Relaxed crystal structures

V6C2N (P-31m), relaxed in r2SCAN:
{"group": "P-31m", "cell": {"a": 4.961, "c": 4.477}, "sites": [["V", "6k", 0.3403, 0, 0.2589], ["C", "2c", "1/3", "2/3", 0], ["N", "1b", 0, 0, 0.5]]}

Y6CN2 (C2/m), relaxed in r2SCAN:
{"group": "C2/m", "cell": {"a": 6.133, "b": 10.628, "c": 6.297, "beta": 108.83}, "sites": [["Y", "4i", 0.2376, 0, 0.2267], ["Y", "8j", 0.2435, 0.3313, 0.2254], ["C", "2b", 0, 0.5, 0], ["N", "4g", 0, 0.1664, 0]]}

Ti3C2N (P-3m1), relaxed in r2SCAN:
{"group": "P-3m1", "cell": {"a": 3.036, "c": 7.451}, "sites": [["Ti", "2d", "1/3", "2/3", 0.17], ["Ti", "1b", 0, 0, 0.5], ["C", "2d", "1/3", "2/3", 0.6705], ["N", "1a", 0, 0, 0]]}
